Relaxed structures from a DFT study of XeF2 adsorbed on Si(100)-(2×1), with one F on each dimer atom

They can include metastable forms and reference structures, such as a clean host or a free molecule. Learned potentials proposed many of the starting structures, and made any amorphous part.

A slab (F10H16Si56Xe), relaxed in r2SCAN+rVV10 with the first 32 atoms held:
83
Lattice="10.8715 0 0 0 10.8715 0 0 0 31" pbc="T T F"
H 0.805 0.805 5.004
H 6.24 0.804 5
H 1.912 1.912 5.004
H 7.35 1.914 5
H 3.523 3.523 5.004
H 8.957 3.522 5
H 4.63 4.63 5.004
H 10.068 4.632 5
H 0.804 6.24 5
H 6.241 6.241 5.004
H 7.348 7.348 5.004
H 1.914 7.35 5
H 3.522 8.957 5
H 8.959 8.959 5.004
H 4.632 10.068 5
H 10.066 10.066 5.004
Si 0 0 5.927
Si 5.436 0 5.927
Si 2.718 2.718 5.927
Si 8.154 2.718 5.927
Si 0 5.436 5.927
Si 5.436 5.436 5.927
Si 2.718 8.154 5.927
Si 8.154 8.154 5.927
Si 4.077 1.359 7.286
Si 9.513 1.359 7.286
Si 1.359 4.077 7.286
Si 6.795 4.077 7.286
Si 4.077 6.795 7.286
Si 9.513 6.795 7.286
Si 1.359 9.513 7.286
Si 6.795 9.513 7.286
Si 8.131 0.021 8.642
Si 5.452 2.699 8.644
Si 10.856 2.737 8.644
Si 8.177 5.416 8.642
Si 2.699 5.452 8.644
Si 0.021 8.131 8.642
Si 5.416 8.177 8.642
Si 2.737 10.856 8.644
Si 1.364 1.364 9.938
Si 4.073 4.073 9.938
Si 6.797 6.797 9.924
Si 9.511 9.511 9.924
Si 6.789 1.359 10.068
Si 9.518 4.077 10.068
Si 1.359 6.789 10.068
Si 4.077 9.518 10.068
Si 5.439 5.439 11.248
Si 10.869 10.869 11.248
Si 2.718 2.718 11.284
Si 8.154 8.154 11.254
Si 8.154 2.718 11.449
Si 2.718 8.154 11.449
Si 5.428 0.008 11.469
Si 0.008 5.428 11.469
Si 9.565 1.302 12.712
Si 6.743 4.134 12.712
Si 4.134 6.743 12.712
Si 9.459 6.849 12.723
Si 6.849 9.459 12.723
Si 1.302 9.565 12.712
Si 4.021 1.415 12.763
Si 1.415 4.021 12.763
Si 2.198 0.487 13.94
Si 0.488 2.198 13.94
Si 4.949 3.238 13.94
Si 3.238 4.949 13.94
Si 7.65 5.938 13.918
Si 5.938 7.65 13.918
Si 10.37 8.658 13.918
Si 8.658 10.369 13.918
F 2.55 0.001 15.433
F 0.001 2.551 15.433
F 5.435 2.886 15.433
F 2.886 5.435 15.433
F 8.032 5.548 15.428
F 5.549 8.032 15.428
F 10.759 8.276 15.428
F 8.276 10.759 15.428
F 2.718 2.718 15.577
Xe 2.717 2.72 17.635
F 2.716 2.722 19.603

A slab (F10H16Si56Xe), relaxed in r2SCAN+rVV10 with the first 32 atoms held:
83
Lattice="10.8715 0 0 0 10.8715 0 0 0 31" pbc="T T F"
H 0.805 0.805 5.004
H 6.24 0.804 5
H 1.912 1.912 5.004
H 7.35 1.914 5
H 3.523 3.523 5.004
H 8.957 3.522 5
H 4.63 4.63 5.004
H 10.068 4.632 5
H 0.804 6.24 5
H 6.241 6.241 5.004
H 7.348 7.348 5.004
H 1.914 7.35 5
H 3.522 8.957 5
H 8.959 8.959 5.004
H 4.632 10.068 5
H 10.066 10.066 5.004
Si 0 0 5.927
Si 5.436 0 5.927
Si 2.718 2.718 5.927
Si 8.154 2.718 5.927
Si 0 5.436 5.927
Si 5.436 5.436 5.927
Si 2.718 8.154 5.927
Si 8.154 8.154 5.927
Si 4.077 1.359 7.286
Si 9.513 1.359 7.286
Si 1.359 4.077 7.286
Si 6.795 4.077 7.286
Si 4.077 6.795 7.286
Si 9.513 6.795 7.286
Si 1.359 9.513 7.286
Si 6.795 9.513 7.286
Si 8.135 0.019 8.646
Si 5.458 2.695 8.644
Si 10.867 2.732 8.64
Si 8.16 5.423 8.64
Si 2.695 5.458 8.644
Si 0.018 8.135 8.646
Si 5.423 8.16 8.64
Si 2.731 10.867 8.64
Si 4.075 4.075 9.927
Si 9.511 9.511 9.937
Si 1.376 1.376 9.961
Si 9.514 4.077 10.03
Si 6.778 6.778 9.96
Si 4.077 9.514 10.03
Si 6.795 1.358 10.074
Si 1.358 6.795 10.074
Si 0.004 0.005 11.262
Si 2.747 2.747 11.301
Si 5.406 5.405 11.295
Si 8.147 8.147 11.266
Si 8.181 2.728 11.433
Si 10.846 5.424 11.438
Si 2.728 8.182 11.433
Si 5.424 10.846 11.438
Si 9.564 1.3 12.725
Si 4.011 1.371 12.728
Si 1.371 4.011 12.729
Si 6.784 4.141 12.718
Si 4.141 6.785 12.717
Si 9.461 6.851 12.729
Si 6.851 9.461 12.73
Si 1.3 9.565 12.726
Si 7.666 5.949 13.948
Si 5.949 7.665 13.948
Si 10.36 8.665 13.923
Si 8.664 10.36 13.924
Si 2.201 0.483 13.954
Si 0.481 2.202 13.954
Si 5.572 2.586 13.99
Si 2.587 5.574 13.989
F 6.654 1.5 14.456
F 1.499 6.656 14.451
F 4.997 3.18 15.338
F 3.182 5.005 15.339
F 2.61 0.067 15.445
F 0.063 2.611 15.443
F 8.05 5.542 15.448
F 5.542 8.049 15.448
F 10.646 8.379 15.47
F 8.379 10.646 15.47
Xe 2.594 2.619 17.984
